Relaxed structures: Im-3m Ta(110) on I4/mcm CsN3(112)

14 cells of Ta(110) on 2 of CsN3(112), with [1-1-3] along [1-31]; the film is strained by +3.6% and +0.5% in the plane and −1.9% along its normal. The learned potential PET-MAD placed the film on the substrate, for up to three pairs of terminations. DFT then relaxed up to 6 Å on each side of the interface, with the rest of the substrate held and the rest of the film rigid, and the same atoms of each slab alone.

The interface (Cs24N72Ta70), relaxed in r2SCAN+rVV10:
166
Lattice="6.0835 9.1874 0 -6.0835 9.1874 0 0 0 40.96" pbc="T T F"
Cs -2.363 4.632 6.64
Cs -2.368 9.162 6.633
Cs 3.716 9.162 6.633
N -4.322 11.495 6.576
N 1.762 11.495 6.576
Cs -2.363 13.819 6.64
N 0.687 5.718 6.731
N 0.681 6.895 6.714
N 0.679 8.072 6.694
N 0.687 14.905 6.731
N 0.681 16.082 6.714
N 0.679 17.259 6.694
N 0.664 2.306 6.976
N 0.664 11.493 6.976
N -0.439 2.303 7.396
N -0.439 11.491 7.396
N -1.883 6.898 8.86
N 4.2 6.898 8.86
Cs 0.301 4.58 9.694
N -2.738 6.897 9.67
N 3.346 6.897 9.67
Cs -5.778 9.209 9.685
Cs 0.305 9.209 9.685
N -2.733 10.3 9.669
N 3.351 10.3 9.669
N -2.737 11.476 9.659
N 3.346 11.476 9.659
N -2.741 12.651 9.661
N 3.343 12.651 9.661
Cs 0.301 13.768 9.694
N -3.59 6.895 10.479
N 2.493 6.895 10.479
N 0.867 2.297 11.951
N 0.867 11.484 11.951
N -0.026 2.297 12.728
Cs 3.015 4.594 12.728
N -0.026 5.707 12.728
N -0.027 6.891 12.728
N -0.026 8.074 12.728
Cs -3.068 9.187 12.728
Cs 3.015 9.187 12.728
N -0.027 11.484 12.728
Cs 3.015 13.781 12.728
N -0.026 14.894 12.728
N -0.026 16.078 12.728
N -0.027 17.262 12.728
N -0.92 2.297 13.504
N -0.92 11.484 13.504
N -2.601 6.891 14.963
N 3.482 6.891 14.963
Cs -0.453 4.594 15.739
N -3.495 6.891 15.739
N 2.588 6.891 15.739
Cs -0.453 9.187 15.739
Cs 5.63 9.187 15.739
N -3.495 10.3 15.739
N 2.588 10.3 15.739
N -3.495 11.484 15.739
N 2.588 11.484 15.739
N -3.495 12.668 15.739
N 2.588 12.668 15.739
Cs -0.453 13.781 15.739
N -4.389 6.891 16.515
N 1.694 6.891 16.515
N -0.07 2.265 17.942
N -0.091 11.493 17.863
N -1.021 2.301 18.637
N -1.074 5.695 18.638
N -1.007 11.482 18.603
N -1.102 14.962 18.559
N -1.067 6.872 18.666
N -1.061 8.051 18.704
Cs 2.026 9.222 18.689
N -1.055 16.134 18.663
N 5.074 8.12 18.779
Cs -4.068 9.224 18.759
Cs 2.003 13.768 18.826
Cs 2.002 4.492 18.859
N -1.917 11.473 19.348
N 4.115 11.523 19.332
N 1.042 11.175 20.873
Cs -1.508 9.263 21.648
Cs -0.903 14 21.58
N 1.153 2.453 21.692
Cs -1.247 4.601 21.69
N -4.049 6.423 21.688
Cs 4.921 9.487 21.699
N 1.532 11.814 21.72
N 1.986 5.25 21.816
N 2.011 12.478 22.573
N 1.003 2.446 22.843
N -3.913 6.435 22.847
N 1.759 5.268 22.959
N -0.779 16.233 24.011
Ta 2.025 12.406 24.728
Ta -3.434 6.483 24.841
Ta 0.998 2.413 24.913
Ta 1.119 5.513 24.875
N 1.388 7.545 24.857
N -2.857 11.312 24.874
Ta 3.541 7.249 25.005
Ta 1.66 9.54 25.043
Ta -0.129 14.575 25.041
Ta -0.757 7.756 25.139
Ta -3.115 9.332 25.079
Ta 4.28 10.572 25.146
Ta -0.679 11.139 25.115
Ta -2.61 13.306 25.085
Ta 0.202 17.621 25.06
Ta -1.524 4.439 25.209
Ta 1.427 7.506 27.24
Ta -2.909 11.406 27.245
Ta 2.297 14.044 27.242
Ta 0.588 0.895 27.316
Ta 1.013 4.146 27.305
Ta 3.599 5.569 27.332
Ta -1.159 6.146 27.323
Ta 4.025 8.82 27.274
Ta -0.728 9.47 27.311
Ta -0.326 12.774 27.287
Ta 0.118 16.023 27.344
Ta -1.606 2.875 27.359
Ta -3.332 8.072 27.382
Ta 1.855 10.854 27.358
Ta 0.786 2.56 29.57
Ta -1.386 4.529 29.57
Ta 1.221 5.842 29.57
Ta -3.559 6.498 29.57
Ta 3.828 7.154 29.57
Ta -0.952 7.81 29.57
Ta 1.656 9.123 29.57
Ta -3.124 9.779 29.57
Ta 4.263 10.435 29.57
Ta -0.517 11.092 29.57
Ta 2.09 12.404 29.57
Ta -2.69 13.06 29.57
Ta -0.083 14.373 29.57
Ta 0.352 17.654 29.57
Ta 0.571 0.919 31.895
Ta -1.602 2.888 31.895
Ta 1.005 4.2 31.895
Ta 3.612 5.513 31.895
Ta -1.168 6.169 31.895
Ta 1.44 7.481 31.895
Ta -3.34 8.138 31.895
Ta 4.047 8.794 31.895
Ta -0.733 9.45 31.895
Ta 1.874 10.763 31.895
Ta -2.906 11.419 31.895
Ta -0.299 12.731 31.895
Ta 2.309 14.044 31.895
Ta 0.136 16.013 31.895
Ta 0.793 2.557 34.053
Ta -1.38 4.526 34.053
Ta 1.227 5.838 34.053
Ta -3.553 6.495 34.053
Ta 3.835 7.151 34.053
Ta -0.945 7.807 34.053
Ta 1.662 9.12 34.053
Ta -3.118 9.776 34.053
Ta 4.269 10.432 34.053
Ta -0.511 11.088 34.053
Ta 2.096 12.401 34.053
Ta -2.684 13.057 34.053
Ta -0.076 14.37 34.053
Ta 0.358 17.651 34.053

The strained slab of Im-3m Ta(110) alone (Ta70), relaxed in r2SCAN+rVV10:
70
Lattice="6.0835 9.1874 0 -6.0835 9.1874 0 0 0 22.4" pbc="T T F"
Ta 0.467 2.403 6.744
Ta -1.707 4.372 6.744
Ta 0.902 5.684 6.744
Ta -3.879 6.341 6.744
Ta 3.508 6.997 6.744
Ta -1.272 7.653 6.744
Ta 1.336 8.965 6.744
Ta -3.445 9.621 6.744
Ta 3.942 10.279 6.744
Ta -0.838 10.934 6.744
Ta 1.77 12.247 6.744
Ta -3.01 12.903 6.744
Ta -0.403 14.216 6.744
Ta 0.032 17.497 6.744
Ta 0.249 0.762 8.918
Ta 0.684 4.044 8.918
Ta 3.291 5.356 8.918
Ta -1.489 6.012 8.918
Ta 1.118 7.325 8.918
Ta -3.662 7.981 8.918
Ta 3.725 8.637 8.918
Ta -1.054 9.294 8.918
Ta 1.553 10.606 8.918
Ta -3.227 11.262 8.918
Ta 4.16 11.919 8.918
Ta -0.62 12.575 8.918
Ta 1.987 13.887 8.918
Ta -0.185 15.856 8.918
Ta 0.466 2.403 11.2
Ta -1.706 4.372 11.2
Ta 0.901 5.684 11.2
Ta -3.879 6.34 11.2
Ta 3.508 6.997 11.2
Ta -1.272 7.653 11.2
Ta 1.335 8.966 11.2
Ta -3.445 9.622 11.2
Ta 3.943 10.278 11.2
Ta -0.837 10.934 11.2
Ta 1.77 12.247 11.2
Ta -3.01 12.903 11.2
Ta -0.403 14.215 11.2
Ta 0.032 17.497 11.2
Ta 0.251 0.761 13.525
Ta 0.685 4.043 13.525
Ta 3.292 5.355 13.525
Ta -1.488 6.011 13.525
Ta 1.12 7.324 13.525
Ta -3.66 7.98 13.525
Ta 3.727 8.636 13.525
Ta -1.053 9.293 13.525
Ta 1.554 10.605 13.525
Ta -3.226 11.261 13.525
Ta 4.161 11.918 13.525
Ta -0.619 12.574 13.525
Ta 1.989 13.886 13.525
Ta -0.184 15.855 13.525
Ta 0.473 2.4 15.683
Ta -1.7 4.369 15.683
Ta 0.907 5.681 15.683
Ta -3.873 6.337 15.683
Ta 3.515 6.993 15.683
Ta -1.265 7.65 15.683
Ta 1.342 8.962 15.683
Ta -3.438 9.618 15.683
Ta 3.949 10.275 15.683
Ta -0.831 10.931 15.683
Ta 1.776 12.243 15.683
Ta -3.004 12.9 15.683
Ta -0.396 14.212 15.683
Ta 0.038 17.493 15.683
